Relaxed surfaces of SmAcBe2O5 (Cc)

Miller indices refer to the conventional cell with roughly a = 7.6 Å, b = 7.4 Å, c = 7.4 Å, beta = 88.7°. A slab's termination, or an adsorbate's site, needn't be the most stable one. Unless it was free, the lattice is the bulk crystal's, which may come from another functional.

A (11-2) slab (8 Ac, 16 Be, 40 O and 8 Sm atoms), relaxed in r2SCAN with the first 30 atoms held:
72
Lattice="5.2803 0 0 -0.3717 13.0107 0 0 0 27.4364" pbc="T T F"
Be 0.805 5.462 11.529
Sm 1.518 2.515 11.664
Sm 0.942 8.692 11.892
O 2.341 10.7 12.007
O -0.24 10.817 12.113
O 5.154 4.25 12.156
Ac 3.712 12.954 12.384
Ac 3.524 6.134 12.603
Be 4.186 3.05 12.654
O 1.062 6.52 12.787
O 3.93 8.566 12.827
Be 3.71 10.128 12.809
O 2.787 3.437 13.39
O -0.031 2.045 13.504
O 2.226 0.473 13.933
O 1.201 8.766 14.209
Be 1.132 7.145 14.332
O 3.567 10.85 14.302
Be 0.93 1.129 14.545
Sm 1.271 11.193 14.68
Sm 1.066 4.36 14.909
O 2.466 6.368 15.023
O -0.115 6.485 15.13
O 4.906 12.929 15.172
Ac 3.837 8.622 15.401
Ac 3.648 1.802 15.62
Be 3.938 11.728 15.67
O 1.187 2.187 15.804
O 4.054 4.234 15.844
Be 3.835 5.796 15.826
O 1.986 9.175 7.981
O 1.258 4.469 8.242
O 3.681 6.527 8.345
Be 1.261 3.003 8.567
Sm 1.486 6.86 8.655
Be 0.842 9.589 8.801
Sm 1.129 0.17 9.045
O 2.483 2.077 8.963
O -0.022 2.165 8.967
Ac 3.928 4.361 9.232
O -0.159 8.598 9.387
O 3.678 12.879 9.515
Be 3.881 1.486 9.634
Ac 3.408 10.29 9.645
O 0.874 10.934 9.628
Be 4.098 7.336 9.657
O 2.687 7.851 10.391
O -0.146 6.324 10.478
O 2.129 4.798 10.895
O 1.361 0.079 11.19
O 3.826 2.113 11.199
Be 0.991 11.462 11.355
O 2.515 12.21 16.284
O -0.248 10.826 16.489
O 2.056 9.314 16.91
O 3.64 6.436 17.263
Be 1.255 2.67 17.422
O 1.296 4.299 17.371
Be 0.687 9.86 17.532
Sm 0.73 12.805 17.808
Sm 1.473 7.043 17.865
O 4.991 8.604 17.852
O 5.147 2.023 18.027
O 2.55 1.813 18.061
Ac 4.189 4.373 18.407
Be 3.912 1.165 18.505
Be 4.176 7.355 18.625
O 0.959 10.856 18.806
O 3.845 12.745 18.826
Ac 3.354 10.273 18.907
O -0.09 6.283 19.27
O 2.878 7.9 19.319

A (010) slab (6 Ac, 12 Be, 30 O and 6 Sm atoms), relaxed in r2SCAN with the first 20 atoms held:
54
Lattice="7.4364 0 0 0.174 7.5531 0 0 0 26.7643" pbc="T T F"
O 3.735 3.733 11.485
O 7.453 3.733 11.589
Sm 2.294 1.79 11.817
Ac 1.508 5.767 11.805
O 4.213 0.678 12.539
O 6.822 6.745 12.89
Be 3.919 4.007 13.104
Be 7.171 3.545 13.174
O 1.749 0.113 13.374
O 7.256 1.866 13.368
O 5.554 3.89 13.39
O 3.625 5.643 13.396
Be 3.54 7.321 13.59
Be 0.113 0.231 13.66
O 3.017 2.968 13.875
O 0.581 4.455 14.225
Sm 6.099 5.567 14.947
Ac 5.139 1.99 14.959
O 3.822 7.51 15.175
O 7.54 7.51 15.279
O 0.527 6.969 7.695
Sm 2.242 5.4 8.384
Ac 1.147 1.464 8.523
Be 6.936 6.62 8.799
O 4.15 4.476 8.932
O 6.808 2.711 9.29
O 5.709 7.433 9.427
Be 4.054 0.345 9.499
O 3.623 1.782 9.734
O 1.814 3.633 9.672
O 7.446 5.427 9.654
Be 3.522 3.392 9.843
O 3.064 6.884 9.752
Be 0.199 3.839 9.97
O 0.653 0.672 10.691
Ac 5.291 5.565 11.112
Sm 6.1 1.625 11.213
Sm 2.469 5.401 15.552
Ac 1.486 1.788 15.652
O 4.458 4.449 16.074
Be 3.83 0.063 16.795
Be 7.327 7.168 16.922
O 6.695 3.107 17.013
O 7.428 5.559 17.031
O 3.64 1.65 17.11
O 5.619 7.409 17.092
O 1.903 3.656 17.337
Be 0.422 4.122 17.266
O 3.177 6.487 17.474
O 0.345 0.7 17.832
Be 3.131 2.843 17.965
Ac 4.952 5.241 18.241
Sm 5.873 1.624 18.38
O 4.158 3.192 19.069

A (100) slab (6 Ac, 12 Be, 30 O and 6 Sm atoms), relaxed in r2SCAN with the first 24 atoms held:
54
Lattice="7.3789 0 0 0 7.4364 0 0 0 26.6824" pbc="T T F"
O 1.002 0.233 11.229
O 6.377 3.952 11.229
Be 2.123 3.571 11.677
Be 5.256 7.289 11.677
O 5.542 1.488 11.794
O 1.837 5.206 11.794
O 3.741 3.387 11.951
O 3.637 7.105 11.951
Be 5.326 3.105 12.139
Be 2.052 6.823 12.139
O 1.352 2.669 12.715
O 6.027 6.387 12.715
Ac 7.111 1.072 13.693
Ac 0.268 4.791 13.693
O 5.52 3.19 13.818
O 1.859 6.908 13.818
Sm 3.41 1.946 13.894
Sm 3.969 5.664 13.894
O 4.691 0.146 15.006
O 2.688 3.865 15.006
Be 5.812 3.484 15.453
Be 1.566 7.202 15.453
O 1.853 1.401 15.57
O 5.526 5.119 15.57
O 1.843 1.579 8.132
O 5.536 5.298 8.132
Be 1.398 0.101 8.177
Be 5.981 3.819 8.177
O 0.096 3.627 8.344
O 7.283 7.346 8.344
Be 1.422 2.977 8.509
Be 5.957 6.696 8.509
O 5.058 2.776 8.902
O 2.32 6.494 8.902
Ac 3.388 1.259 9.976
O 1.901 3.353 10.007
Ac 3.991 4.977 9.976
O 5.478 7.071 10.007
Sm 7.004 1.832 10.053
Sm 0.375 5.55 10.053
O 0.043 3.222 15.667
O 7.335 6.94 15.667
Be 1.668 3.053 15.928
Be 5.711 6.771 15.928
O 5.022 2.631 16.584
O 2.357 6.349 16.584
Ac 3.296 0.932 17.514
O 1.944 3.211 17.547
Ac 4.083 4.65 17.514
O 5.435 6.929 17.547
Sm 7.166 2.316 17.796
Sm 0.213 6.034 17.796
O 0.989 0.5 18.611
O 6.39 4.218 18.611

A (021) slab (8 Ac, 16 Be, 40 O and 8 Sm atoms), relaxed in r2SCAN with the first 26 atoms held:
72
Lattice="7.5551 0 0 3.6062 8.2996 0 0 0 29.1029" pbc="T T F"
Sm 5.712 0.253 12.441
Be 7.624 5.621 12.501
O 9.3 5.646 12.73
O 3.737 1.651 12.764
Be 3.373 5.813 13.139
Ac 1.669 3.04 13.213
Sm 5.627 3.832 13.592
O 3.453 7.407 13.61
O 6.694 5.893 13.809
O 6.78 1.673 13.952
Be 3.458 1.09 14.293
O 1.83 0.663 14.407
Be 7.709 0.467 14.526
O 3.651 4.934 14.51
O 8.124 8.261 14.593
O 3.538 2.43 15.277
Ac 9.139 6.131 15.345
O 8.21 3.729 15.363
Sm 5.541 6.913 15.746
Be 3.846 3.981 15.806
O 5.522 4.006 16.035
O 7.514 0.011 16.069
Be 7.15 4.172 16.444
Ac 5.447 1.4 16.517
Sm 1.849 2.191 16.897
O 7.23 5.766 16.915
O 0.505 0.281 8.069
O 3.651 5.823 8.657
Be 4.406 7.178 8.666
Ac 5.863 0.646 8.799
O 8.273 6.931 8.818
Sm 1.718 1.801 9.291
O 7.452 3.153 9.381
O 5.648 7.125 9.593
Ac 5.388 4.645 9.861
Be 7.194 7.411 9.852
O 3.653 0.764 10.169
Sm 9.523 5.628 10.197
O 3.16 3.33 10.407
O 10.335 7.692 10.625
Be 7.201 2.741 10.949
Be 3.993 2.075 11.09
O 5.632 2.24 11.061
O 0.787 1.645 11.325
O 7.515 6.692 11.32
O 7.277 4.079 11.95
O 4.432 5.349 12.044
Ac 5.387 7.724 12.038
O 3.002 4.169 17.188
O 3.069 0.074 17.388
Be 3.343 7.671 17.55
O 7.389 3.211 17.679
O 9.252 7.245 17.687
O 4.442 6.557 17.866
Be 7.616 7.131 17.888
O 7.381 0.615 18.491
Ac 5.525 4.426 18.611
Sm 9.458 5.224 19.026
O 4.562 2.064 19.184
O 1.927 2.523 19.471
O 7.57 6.825 19.572
Be 3.383 2.844 19.782
Ac 5.299 8.229 19.769
Sm 5.921 0.436 20.101
Be 8.139 2.831 20.324
O 3.607 4.266 20.33
O 7.73 4.365 20.369
O 3.04 6.751 20.547
Be 7.034 5.72 20.587
Be 4.046 5.642 20.896
O 5.561 5.938 20.946
O 7.539 1.597 20.989
